Relaxed crystal structures

La2Ni4CuB4 (C2/m), relaxed in r2SCAN:
{"group": "C2/m", "cell": {"a": 9.711, "b": 5.22, "c": 6.73, "beta": 124.16}, "sites": [["La", "4i", 0.2643, 0, 0.8404], ["Ni", "8j", 0.0803, 0.2553, 0.3763], ["Cu", "2a", 0, 0, 0], ["B", "4i", 0.2245, 0, 0.346], ["B", "4i", 0.4042, 0, 0.3615]]}

Nd3Cu4Sn2Ge2 (Immm), relaxed in r2SCAN:
{"group": "Immm", "cell": {"a": 4.454, "b": 6.762, "c": 14.737}, "sites": [["Nd", "2a", 0, 0, 0], ["Nd", "4j", 0.5, 0, 0.3713], ["Cu", "8l", 0, 0.3159, 0.3429], ["Sn", "4i", 0, 0, 0.2172], ["Ge", "4h", 0, 0.1873, 0.5]]}

Nd3Cu4Si4 (Immm), relaxed in r2SCAN:
{"group": "Immm", "cell": {"a": 4.119, "b": 4.159, "c": 23.708}, "sites": [["Nd", "2a", 0, 0, 0], ["Nd", "4j", 0.5, 0, 0.1516], ["Cu", "4i", 0, 0, 0.2497], ["Cu", "4j", 0.5, 0, 0.4029], ["Si", "4i", 0, 0, 0.4493], ["Si", "4j", 0.5, 0, 0.304]]}
